Relaxed structures from a DFT study of a vacancy of Hf in HfO2 (Pca21)

They can include metastable forms and reference structures, such as a clean host or a free molecule. Learned potentials proposed many of the starting structures, and made any amorphous part.

A periodic cell (Hf47O96, charge -1, net moment 1 μB), relaxed in HSE06:
143
Lattice="-5.2461 -10.0602 5.0588 -5.2461 5.0301 -10.1176 5.2461 -5.0301 -10.1176" pbc="T T T"
Hf -0.154 -1.072 -17.783
O -1.379 -4.809 -16.433
O -1.373 0.224 -16.426
O -3.635 -7.806 -15.879
O -3.313 -2.878 -15.87
O -0.694 -2.147 -15.891
Hf 0.201 -3.81 -15.19
Hf -2.417 -1.165 -15.18
Hf -2.381 -6.088 -15.107
O -3.855 -5.234 -13.89
O -1.222 -4.819 -13.916
O -3.824 -0.195 -13.907
O -1.197 0.192 -13.909
O -1.921 -7.195 -13.384
O -4.553 -2.876 -13.364
O 0.713 -2.851 -13.369
O -1.923 -2.166 -13.348
O -4.533 -7.918 -12.911
Hf 2.477 -3.882 -12.663
Hf -2.844 -8.908 -12.638
Hf -5.419 -6.241 -12.6
Hf -0.164 -6.206 -12.632
Hf -2.808 -3.841 -12.613
Hf -0.168 -1.165 -12.647
Hf -2.807 1.189 -12.626
O 3.723 -4.981 -11.51
O -1.389 -9.87 -11.377
O -4.024 -5.226 -11.356
O 1.167 -5.17 -11.391
O -1.426 -4.842 -11.386
O -4.033 -0.201 -11.374
O -1.413 0.189 -11.384
O -4.009 -10.287 -11.323
O -0.689 -7.173 -10.825
O -3.337 -2.861 -10.828
O 2.037 -2.853 -10.836
O -5.945 -2.183 -10.831
O -0.689 -2.169 -10.84
O -3.3 2.117 -10.776
O -3.235 -7.964 -10.65
O -5.927 -7.148 -10.719
Hf -2.442 -11.221 -10.107
Hf -5.042 -8.878 -10.118
Hf 0.19 -8.864 -10.15
Hf -2.454 -6.216 -10.091
Hf 2.832 -6.151 -10.111
Hf -5.084 -3.875 -10.107
Hf 0.16 -3.866 -10.119
Hf -2.456 -1.164 -10.119
Hf -5.069 1.179 -10.085
O 1.341 -5.247 -8.869
O -6.488 -4.849 -8.855
O -1.226 -4.836 -8.853
O -1.227 0.171 -8.865
O -3.812 -10.265 -8.806
O -1.197 -9.843 -8.848
O -3.854 -5.233 -8.837
O 3.893 -4.888 -8.816
O -3.843 -0.221 -8.844
O -6.461 0.15 -8.847
O 0.75 -2.83 -8.366
O -1.839 -12.242 -8.272
O 0.711 -7.91 -8.299
O 3.367 -7.253 -8.325
O -7.174 -7.191 -8.285
O -1.92 -7.194 -8.256
O -4.553 -2.884 -8.296
O -7.178 -2.19 -8.286
O -1.922 -2.196 -8.323
O -4.55 2.15 -8.275
O -4.531 -7.924 -8.223
Hf -0.082 -11.214 -7.72
Hf -8.062 -3.974 -7.666
Hf -2.784 -8.907 -7.552
Hf 2.475 -8.861 -7.586
Hf -5.426 -6.216 -7.579
Hf -0.167 -6.213 -7.589
Hf -2.801 -3.872 -7.575
Hf 2.492 -3.911 -7.644
Hf -5.432 -1.195 -7.578
Hf -0.195 -1.196 -7.592
Hf -2.808 1.18 -7.597
O -9.09 -5.353 -6.455
O 1.24 -10.262 -6.335
O -4.064 -10.235 -6.291
O -1.372 -10.189 -6.3
O -4.017 -5.248 -6.313
O 1.238 -5.241 -6.329
O -1.397 -4.868 -6.318
O -6.626 -4.762 -6.32
O -4.044 -0.2 -6.316
O -1.411 0.173 -6.348
O -0.719 -7.28 -5.799
O -5.948 -7.163 -5.777
O -3.366 -2.853 -5.798
O 1.928 -2.878 -5.79
O -6.062 -2.191 -5.766
O -0.716 -2.202 -5.817
O 0.349 -12.495 -5.733
O -3.288 -7.946 -5.728
O -3.287 2.149 -5.746
Hf -5.121 -8.845 -5.051
Hf -7.759 -6.148 -5.058
Hf -5.081 -3.874 -5.053
Hf -2.448 -1.18 -5.053
Hf 0.18 -8.917 -5.04
Hf -2.445 -6.212 -5.046
Hf 0.196 -3.853 -5.044
Hf -2.598 -11.2 -4.94
O -3.893 -10.219 -3.781
O -1.259 -9.849 -3.811
O -3.825 -5.207 -3.801
O -6.452 -4.852 -3.805
O -1.194 -4.865 -3.804
O -3.845 -0.207 -3.796
O -1.207 0.188 -3.842
O -9.021 -5.311 -3.699
O -1.91 -12.209 -3.251
O -1.903 -2.207 -3.304
O -4.531 -7.877 -3.249
O -7.125 -7.241 -3.232
O -1.914 -7.184 -3.23
O -4.551 -2.864 -3.241
O 0.707 -2.86 -3.243
Hf -2.787 -8.868 -2.522
Hf -5.429 -6.195 -2.53
Hf -0.159 -6.196 -2.522
Hf -2.779 -3.845 -2.522
Hf -0.161 -1.125 -2.46
O -4.037 -10.261 -1.306
O -1.416 -9.87 -1.259
O -4.019 -5.225 -1.268
O -1.402 -4.855 -1.265
O -3.317 -7.901 -0.733
O -5.935 -7.18 -0.698
O -3.329 -2.847 -0.736
O -0.688 -2.194 -0.714
Hf -2.463 -11.264 -0.018
Hf -5.086 -8.906 -0.043
Hf -2.436 -6.226 0
O -3.859 -10.252 1.177
O -3.832 -5.216 1.243
O -4.494 -7.901 1.748

A periodic cell (Hf47O96, charge -2), relaxed in HSE06:
143
Lattice="-5.2461 -10.0602 5.0588 -5.2461 5.0301 -10.1176 5.2461 -5.0301 -10.1176" pbc="T T T"
Hf -0.188 -1.178 -17.696
O -1.418 -4.841 -16.441
O -1.386 0.267 -16.426
O -0.708 -2.134 -15.895
O -3.3 -2.915 -15.828
Hf -2.46 -6.193 -15.175
Hf 0.129 -3.813 -15.175
Hf -2.517 -1.113 -15.174
O -3.837 -5.244 -13.896
O -1.22 -4.857 -13.925
O -1.206 0.177 -13.915
O -3.775 -0.28 -13.809
O -4.545 -7.904 -13.356
O -1.921 -7.223 -13.381
O 0.714 -2.848 -13.377
O -1.883 -2.211 -13.356
O -4.553 -2.873 -13.33
Hf -0.194 -6.222 -12.654
Hf 2.462 -3.84 -12.652
Hf -2.806 -8.895 -12.633
Hf -5.439 -6.221 -12.635
Hf -2.813 -3.84 -12.644
Hf -0.187 -1.169 -12.644
Hf -2.847 1.151 -12.632
O -4.024 -10.268 -11.369
O -1.404 -9.881 -11.374
O -4.056 -5.223 -11.37
O 1.213 -5.231 -11.427
O -1.421 -4.864 -11.412
O 3.828 -4.833 -11.373
O -1.397 0.185 -11.368
O -4.013 -0.226 -11.313
O -3.369 -7.877 -10.856
O -0.716 -7.224 -10.873
O 1.927 -2.857 -10.895
O -6.057 -7.219 -10.83
O -3.296 -2.88 -10.792
O -0.708 -2.167 -10.843
O -5.944 -2.146 -10.829
O -3.235 2.099 -10.643
Hf 0.166 -3.875 -10.173
Hf -2.45 -11.232 -10.105
Hf -5.092 -8.895 -10.109
Hf 0.193 -8.871 -10.098
Hf -2.455 -6.204 -10.109
Hf 2.783 -6.215 -10.119
Hf -5.067 -3.817 -10.12
Hf -2.432 -1.164 -10.085
Hf -5.041 1.192 -10.113
O -3.826 -10.232 -8.851
O -1.197 -9.889 -8.858
O -3.849 -5.234 -8.852
O 1.382 -5.212 -8.925
O -6.48 -4.815 -8.85
O -1.209 -4.836 -8.903
O 4.004 -4.842 -8.843
O -3.818 -0.202 -8.801
O -6.442 0.203 -8.843
O -1.2 0.216 -8.829
O 0.781 -2.844 -8.475
O -1.909 -7.241 -8.367
O -1.909 -12.217 -8.305
O -4.559 -7.886 -8.302
O 0.7 -7.887 -8.292
O -7.191 -7.202 -8.34
O 3.312 -7.188 -8.277
O -4.538 -2.848 -8.302
O -7.17 -2.158 -8.283
O -1.837 -2.182 -8.259
O -4.534 2.146 -8.224
Hf -0.166 -11.222 -7.577
Hf -2.79 -8.869 -7.57
Hf 2.436 -8.865 -7.56
Hf -5.434 -6.199 -7.584
Hf -2.769 -3.876 -7.598
Hf 2.387 -3.933 -7.612
Hf -8.052 -3.846 -7.564
Hf -5.414 -1.16 -7.586
Hf -0.042 -1.203 -7.631
Hf -2.771 1.147 -7.554
Hf -0.169 -6.152 -7.516
O -1.553 -5.011 -6.458
O 1.389 -5.37 -6.445
O -4.037 -10.251 -6.315
O 1.207 -10.258 -6.31
O -1.417 -9.889 -6.319
O -9.274 -5.222 -6.295
O -4.101 -5.167 -6.333
O -6.682 -4.841 -6.32
O -4.064 -0.173 -6.292
O -1.401 -0.062 -6.291
O 1.649 -2.637 -5.949
O 0.216 -2.406 -5.91
O -0.7 -12.241 -5.778
O -3.337 -7.877 -5.79
O -5.946 -7.181 -5.773
O -0.694 -7.232 -5.771
O -8.58 -2.86 -5.766
O -3.213 -2.853 -5.769
O -5.935 -2.164 -5.777
O -3.292 2.128 -5.73
Hf -5.072 -8.874 -5.065
Hf -5.089 -3.862 -5.06
Hf 0.154 -13.93 -5.042
Hf -2.45 -11.261 -5.046
Hf 0.172 -8.879 -5.02
Hf -7.702 -6.213 -5.026
Hf -2.426 -6.157 -5.043
Hf -2.571 -1.139 -4.95
O -3.817 -10.237 -3.793
O -1.21 -9.901 -3.785
O -9.1 -5.227 -3.775
O -3.908 -5.237 -3.808
O -1.361 -4.882 -3.751
O -6.475 -4.829 -3.792
O -3.883 -0.165 -3.791
O -1.252 0.213 -3.803
O -1.904 -12.258 -3.257
O -1.875 -7.24 -3.264
O -4.503 -2.832 -3.297
O -4.534 -7.883 -3.247
O -7.166 -7.185 -3.192
O -1.918 -2.137 -3.237
O 0.701 -2.896 -2.772
Hf -0.157 -6.093 -2.601
Hf -2.755 -3.9 -2.581
Hf -2.775 -8.849 -2.518
Hf -5.414 -6.2 -2.526
Hf -0.173 -1.209 -2.482
O -4.016 -10.143 -1.274
O -1.402 -9.851 -1.255
O -4.013 -5.216 -1.269
O -1.374 -4.796 -1.245
O -3.32 -7.856 -0.69
O -5.965 -7.25 -0.737
O -3.317 -2.865 -0.715
O -0.683 -2.107 -0.59
Hf -2.454 -11.162 0.025
Hf -5.077 -8.892 0.023
Hf -2.417 -6.178 0.003
O -3.865 -10.261 1.286
O -3.826 -5.217 1.275
O -4.549 -7.896 1.822

A periodic cell (Hf47O96, charge -3, net moment 1 μB), relaxed in HSE06:
143
Lattice="-5.2461 -10.0602 5.0588 -5.2461 5.0301 -10.1176 5.2461 -5.0301 -10.1176" pbc="T T T"
Hf -0.163 -1.078 -17.787
O -1.409 -4.852 -16.449
O -1.378 0.219 -16.424
O -0.702 -2.164 -15.896
Hf -2.475 -6.246 -15.19
Hf 0.162 -3.849 -15.189
Hf -2.421 -1.169 -15.18
O -3.864 -5.25 -13.916
O -1.22 -4.819 -13.904
O -3.823 -0.191 -13.908
O -1.201 0.193 -13.91
O -1.934 -7.213 -13.374
O -4.542 -2.876 -13.362
O 0.694 -2.861 -13.373
O -1.929 -2.166 -13.351
O -4.555 -7.93 -12.912
Hf -2.857 -8.918 -12.657
Hf -0.19 -6.206 -12.661
Hf -2.803 -3.877 -12.653
Hf 2.459 -3.883 -12.663
Hf -0.17 -1.172 -12.654
Hf -5.437 -6.242 -12.619
Hf -2.803 1.188 -12.622
O 3.713 -4.979 -11.509
O -1.4 -9.874 -11.387
O -4.029 -5.234 -11.371
O 1.153 -5.192 -11.4
O -1.434 -4.849 -11.382
O -4.033 -0.209 -11.379
O -1.408 0.176 -11.39
O -4.025 -10.287 -11.331
O -5.935 -2.184 -10.851
O -0.693 -7.183 -10.827
O -3.326 -2.876 -10.833
O 1.951 -2.88 -10.826
O -0.698 -2.173 -10.84
O -3.284 2.092 -10.756
O -3.24 -7.969 -10.652
O -5.937 -7.139 -10.719
Hf -2.452 -11.231 -10.115
Hf -5.056 -8.868 -10.129
Hf 0.185 -8.876 -10.14
Hf -2.456 -6.219 -10.099
Hf 2.826 -6.154 -10.11
Hf -5.089 -3.879 -10.107
Hf 0.153 -3.874 -10.126
Hf -2.458 -1.179 -10.125
Hf -5.068 1.177 -10.091
O -1.203 -9.86 -8.855
O 1.338 -5.248 -8.871
O -1.232 -4.842 -8.852
O -6.453 0.165 -8.856
O -1.222 0.173 -8.872
O -3.832 -10.262 -8.825
O -3.844 -5.234 -8.846
O -6.464 -4.857 -8.848
O 3.882 -4.882 -8.811
O -3.838 -0.222 -8.848
O -1.903 -12.226 -8.285
O 0.701 -7.902 -8.305
O -7.18 -7.193 -8.272
O -1.918 -7.185 -8.256
O 3.358 -7.248 -8.324
O -4.528 -2.882 -8.299
O 0.717 -2.86 -8.336
O -7.125 -2.2 -8.349
O -1.914 -2.186 -8.319
O -4.555 2.145 -8.276
O -4.551 -7.914 -8.244
Hf -0.123 -11.23 -7.65
Hf -2.804 -8.889 -7.584
Hf 2.47 -8.879 -7.584
Hf -5.432 -6.197 -7.578
Hf -0.16 -6.207 -7.585
Hf -2.788 -3.872 -7.584
Hf 2.483 -3.899 -7.631
Hf -5.42 -1.193 -7.581
Hf -0.174 -1.183 -7.604
Hf -2.809 1.181 -7.594
Hf -8.098 -3.865 -7.511
O 1.205 -10.197 -6.357
O -9.08 -5.419 -6.44
O -1.4 0.178 -6.354
O -4.048 -10.249 -6.309
O -1.412 -9.933 -6.309
O -3.995 -5.244 -6.322
O 1.241 -5.223 -6.329
O -6.577 -4.789 -6.316
O -1.381 -4.846 -6.322
O -4.026 -0.189 -6.327
O -8.508 -2.764 -5.907
O -3.304 -7.917 -5.752
O 1.926 -7.883 -5.762
O -5.948 -7.186 -5.777
O -0.695 -7.22 -5.771
O -3.306 -2.873 -5.787
O 1.936 -2.869 -5.752
O -0.691 -2.176 -5.803
O -0.663 -11.938 -5.716
O -5.889 -2.139 -5.742
O -3.304 2.146 -5.749
Hf -5.099 -8.864 -5.058
Hf 0.168 -8.915 -5.05
Hf -7.743 -6.154 -5.061
Hf -2.436 -6.203 -5.055
Hf -5.065 -3.864 -5.058
Hf -2.439 -1.175 -5.06
Hf -2.526 -11.245 -5.001
Hf 0.201 -3.838 -5.041
O -3.877 -10.234 -3.79
O -1.258 -9.836 -3.795
O -3.814 -5.208 -3.799
O -6.443 -4.856 -3.808
O -1.192 -4.856 -3.803
O -3.846 -0.211 -3.805
O -1.223 0.204 -3.843
O -9.023 -5.332 -3.699
O -4.53 -7.881 -3.259
O -1.9 -2.2 -3.302
O -1.966 -12.186 -3.19
O -7.126 -7.238 -3.222
O -1.915 -7.187 -3.24
O -4.544 -2.868 -3.23
O 0.702 -2.863 -3.221
Hf -2.787 -8.886 -2.538
Hf -5.427 -6.198 -2.53
Hf -0.16 -6.205 -2.532
Hf -2.778 -3.84 -2.521
Hf -0.154 -1.11 -2.464
O -4.027 -10.256 -1.297
O -1.417 -9.857 -1.252
O -4.027 -5.22 -1.272
O -1.402 -4.857 -1.27
O -3.325 -7.888 -0.748
O -5.945 -7.187 -0.707
O -3.323 -2.855 -0.727
O -0.687 -2.193 -0.71
Hf -2.466 -11.224 0.021
Hf -5.073 -8.901 -0.03
Hf -2.432 -6.227 0.003
O -3.877 -10.224 1.21
O -3.82 -5.216 1.245
O -4.54 -7.876 1.752

A periodic cell (Hf47O96, charge -2), relaxed in HSE06:
143
Lattice="-5.2461 -10.0602 5.0588 -5.2461 5.0301 -10.1176 5.2461 -5.0301 -10.1176" pbc="T T T"
Hf -0.144 -1.218 -17.738
O -1.423 -4.88 -16.451
O -1.401 0.208 -16.446
O -0.703 -2.205 -15.948
O 1.908 -2.873 -15.469
Hf -2.433 -6.219 -15.164
Hf 0.231 -3.886 -15.182
Hf -2.434 -1.181 -15.215
O -3.85 -0.221 -13.96
O -3.821 -5.229 -13.885
O -1.216 -4.878 -13.908
O -1.23 0.169 -13.941
O -1.895 -7.268 -13.367
O -1.941 -2.177 -13.401
O -4.534 -7.888 -13.329
O -4.553 -2.878 -13.338
O 0.613 -2.942 -13.203
Hf 2.422 -3.839 -12.653
Hf -2.809 1.13 -12.711
Hf -2.805 -8.9 -12.575
Hf -5.401 -6.202 -12.632
Hf -0.157 -6.194 -12.64
Hf -2.788 -3.845 -12.624
Hf -0.204 -1.205 -12.627
O -4.008 -0.178 -11.45
O -4.01 -10.28 -11.384
O -1.312 -9.865 -11.354
O -4.029 -5.228 -11.355
O 1.208 -5.21 -11.367
O -1.418 -4.855 -11.383
O 3.832 -4.818 -11.383
O -1.427 0.185 -11.436
O -3.36 2.174 -10.96
O -3.326 -7.91 -10.793
O -5.935 -7.193 -10.819
O -0.715 -7.176 -10.811
O -3.338 -2.864 -10.808
O 1.938 -2.882 -10.778
O -5.99 -2.192 -10.845
O -0.74 -2.189 -10.845
Hf -2.464 -11.248 -10.06
Hf -5.088 -8.912 -10.115
Hf 0.149 -8.846 -10.082
Hf -2.459 -6.192 -10.098
Hf 2.796 -6.182 -10.118
Hf -5.065 -3.843 -10.084
Hf 0.164 -3.836 -10.112
Hf -5.014 1.167 -10.057
Hf -2.48 -1.114 -10.05
O -4.048 -0.375 -8.974
O -1.104 0.058 -8.979
O 1.395 -5.224 -8.853
O -1.227 -4.842 -8.855
O 4.037 -4.84 -8.858
O -3.871 -10.257 -8.844
O -1.222 -9.852 -8.816
O -3.843 -5.242 -8.828
O -6.471 -4.856 -8.848
O -6.523 0.253 -8.841
O -4.501 2.337 -8.517
O -4.561 -7.91 -8.295
O 0.692 -7.89 -8.276
O -7.175 -7.205 -8.32
O -1.927 -7.206 -8.297
O 3.298 -7.179 -8.296
O 0.699 -2.864 -8.299
O -7.157 -2.179 -8.349
O -1.949 -2.183 -8.281
O -1.944 -12.158 -8.157
O -4.579 -2.931 -8.233
Hf -0.159 -11.232 -7.566
Hf -2.8 -8.902 -7.58
Hf 2.452 -8.887 -7.571
Hf -5.435 -6.225 -7.574
Hf -0.18 -6.198 -7.584
Hf -2.803 -3.855 -7.571
Hf 2.442 -3.855 -7.597
Hf -8.048 -3.828 -7.597
Hf -5.366 -1.128 -7.585
Hf -0.203 -1.129 -7.592
O -9.313 -5.214 -6.36
O -4.028 -10.282 -6.334
O 1.216 -10.247 -6.294
O -1.404 -9.851 -6.299
O -4.051 -5.249 -6.287
O 1.216 -5.224 -6.346
O -6.692 -4.868 -6.323
O -1.426 -4.874 -6.327
O -1.251 0.147 -6.282
O -4.09 -0.303 -6.234
O -3.333 -7.895 -5.788
O 1.914 -7.898 -5.761
O -6.022 -7.242 -5.802
O -0.698 -7.198 -5.762
O -8.586 -2.86 -5.797
O 1.925 -2.874 -5.777
O -5.983 -2.239 -5.759
O -0.743 -2.226 -5.814
O -0.668 -12.2 -5.722
O -3.326 -2.897 -5.742
Hf -7.822 -6.216 -5.212
Hf -2.459 -1.073 -5.153
Hf -2.439 -11.246 -5.061
Hf -5.103 -8.93 -5.101
Hf 0.154 -3.857 -5.085
Hf 0.166 -13.911 -5.045
Hf 0.177 -8.884 -5.043
Hf -2.464 -6.217 -5.046
Hf -5.008 -3.835 -5.045
O -3.781 -10.26 -3.811
O -1.191 -9.88 -3.782
O -9.06 -5.156 -3.836
O -1.21 -4.842 -3.797
O -3.84 -0.231 -3.752
O -1.249 0.209 -3.777
O -3.813 -5.24 -3.724
O -6.55 -4.884 -3.73
O -6.763 -6.28 -3.385
O -4.578 -7.974 -3.292
O -1.923 -7.217 -3.269
O 0.694 -2.859 -3.304
O -1.933 -2.156 -3.297
O -1.905 -12.225 -3.223
O -4.557 -2.896 -3.23
Hf -2.766 -8.932 -2.569
Hf -0.167 -6.196 -2.529
Hf -2.754 -3.809 -2.517
Hf -0.225 -1.207 -2.541
Hf -5.059 -6.407 -2.17
O -3.946 -10.25 -1.28
O -1.399 -9.846 -1.251
O -1.382 -4.852 -1.271
O -3.922 -5.114 -1.164
O -3.5 -7.694 -0.933
O -0.758 -2.194 -0.79
O -3.354 -2.805 -0.725
O -5.981 -7.225 -0.586
Hf -2.44 -11.245 -0.005
Hf -5.105 -8.986 -0.012
Hf -2.406 -6.157 0.031
O -3.843 -10.24 1.24
O -3.856 -5.225 1.3
O -4.542 -7.891 1.805

A periodic cell (Hf47O96, charge -4), relaxed in HSE06:
143
Lattice="-5.2461 -10.0602 5.0588 -5.2461 5.0301 -10.1176 5.2461 -5.0301 -10.1176" pbc="T T T"
Hf -0.146 -1.201 -17.727
O -1.424 -4.848 -16.46
O -1.402 0.213 -16.445
O -0.689 -2.18 -15.916
O 1.935 -2.904 -15.432
Hf -2.433 -6.196 -15.172
Hf 0.234 -3.885 -15.19
Hf -2.428 -1.171 -15.202
O -3.821 -5.203 -13.898
O -1.212 -4.837 -13.916
O -3.836 -0.199 -13.95
O -1.216 0.183 -13.934
O -4.532 -7.882 -13.351
O -1.94 -2.156 -13.385
O -1.935 -7.161 -13.325
O -4.539 -2.86 -13.343
O 0.614 -2.928 -13.188
Hf -2.769 -8.891 -12.654
Hf 2.425 -3.836 -12.664
Hf -2.803 1.167 -12.673
Hf -5.391 -6.201 -12.637
Hf -0.162 -6.19 -12.645
Hf -2.779 -3.836 -12.625
Hf -0.198 -1.183 -12.616
O -4.005 -10.276 -11.386
O -1.391 -9.851 -11.383
O -4.015 -5.219 -11.37
O 1.212 -5.217 -11.363
O -1.409 -4.847 -11.379
O 3.813 -4.818 -11.381
O -4.006 -0.166 -11.445
O -1.42 0.203 -11.416
O -3.343 2.193 -10.915
O -3.32 -7.901 -10.821
O -5.93 -7.198 -10.83
O -0.701 -7.193 -10.814
O -3.325 -2.857 -10.808
O 1.94 -2.868 -10.78
O -5.955 -2.173 -10.843
O -0.737 -2.186 -10.844
Hf -2.443 -11.27 -10.084
Hf -5.064 -8.908 -10.125
Hf 0.162 -8.909 -10.13
Hf -2.448 -6.205 -10.111
Hf 2.792 -6.198 -10.122
Hf -5.06 -3.836 -10.092
Hf 0.168 -3.832 -10.116
Hf -5.021 1.18 -10.057
Hf -2.472 -1.105 -10.038
O -4.05 -0.379 -8.974
O -1.071 0.024 -8.971
O 1.396 -5.22 -8.855
O -6.474 -4.845 -8.859
O -1.213 -4.847 -8.858
O 4.032 -4.836 -8.864
O -6.545 0.247 -8.859
O -3.858 -10.262 -8.841
O -1.224 -9.855 -8.838
O -3.836 -5.234 -8.849
O -4.626 2.281 -8.456
O -4.541 -7.898 -8.312
O 0.683 -7.904 -8.3
O -7.16 -7.204 -8.333
O -1.928 -7.201 -8.294
O 3.259 -7.151 -8.274
O 0.708 -2.86 -8.304
O -7.174 -2.167 -8.315
O -1.946 -2.189 -8.282
O -1.936 -12.158 -8.172
O -4.588 -2.93 -8.234
Hf -0.162 -11.235 -7.573
Hf -2.803 -8.899 -7.583
Hf 2.448 -8.883 -7.598
Hf -5.433 -6.205 -7.584
Hf -0.171 -6.207 -7.596
Hf -8.053 -3.859 -7.578
Hf 2.447 -3.855 -7.599
Hf -2.808 -3.849 -7.559
Hf -5.387 -1.12 -7.597
Hf -0.191 -1.134 -7.569
O -9.329 -5.185 -6.351
O -4.033 -10.259 -6.311
O 1.217 -10.236 -6.311
O -1.402 -9.85 -6.307
O -4.037 -5.242 -6.317
O 1.22 -5.222 -6.346
O -6.668 -4.87 -6.325
O -1.415 -4.876 -6.333
O -1.248 0.136 -6.272
O -4.097 -0.301 -6.235
O -3.303 -7.896 -5.782
O 1.924 -7.889 -5.764
O -5.933 -7.225 -5.816
O -0.684 -7.194 -5.769
O -3.314 -2.882 -5.752
O 1.931 -2.873 -5.778
O -8.577 -2.846 -5.775
O -0.736 -2.237 -5.805
O -0.672 -12.197 -5.728
O -5.986 -2.196 -5.745
Hf 0.174 -13.921 -5.064
Hf -2.46 -6.208 -5.052
Hf 0.164 -3.856 -5.074
Hf -5.073 -3.849 -5.06
Hf -2.46 -1.082 -5.142
Hf -2.437 -11.23 -5.048
Hf -5.083 -8.9 -5.028
Hf 0.182 -8.877 -5.044
Hf -7.677 -6.278 -4.979
O -3.757 -10.226 -3.79
O -1.177 -9.874 -3.783
O -9.073 -5.167 -3.814
O -3.83 -5.22 -3.792
O -1.21 -4.838 -3.804
O -6.456 -4.737 -3.789
O -3.844 -0.22 -3.752
O -1.242 0.223 -3.773
O -1.896 -7.201 -3.262
O -7.068 -7.1 -3.315
O 0.697 -2.853 -3.288
O -1.933 -2.16 -3.272
O -1.905 -12.221 -3.223
O -4.503 -7.901 -3.239
O -4.553 -2.864 -3.221
Hf -2.764 -8.883 -2.519
Hf -5.474 -6.239 -2.531
Hf -0.161 -6.18 -2.521
Hf -2.791 -3.841 -2.529
Hf -0.205 -1.179 -2.531
O -3.951 -10.278 -1.282
O -1.367 -9.863 -1.258
O -4.01 -5.209 -1.255
O -1.41 -4.862 -1.283
O -0.757 -2.182 -0.767
O -3.324 -7.898 -0.72
O -5.917 -7.156 -0.653
O -3.343 -2.856 -0.71
Hf -2.442 -11.228 -0.01
Hf -5.1 -8.921 -0.041
Hf -2.46 -6.193 -0.001
O -3.848 -10.25 1.243
O -3.868 -5.23 1.271
O -4.562 -7.897 1.836
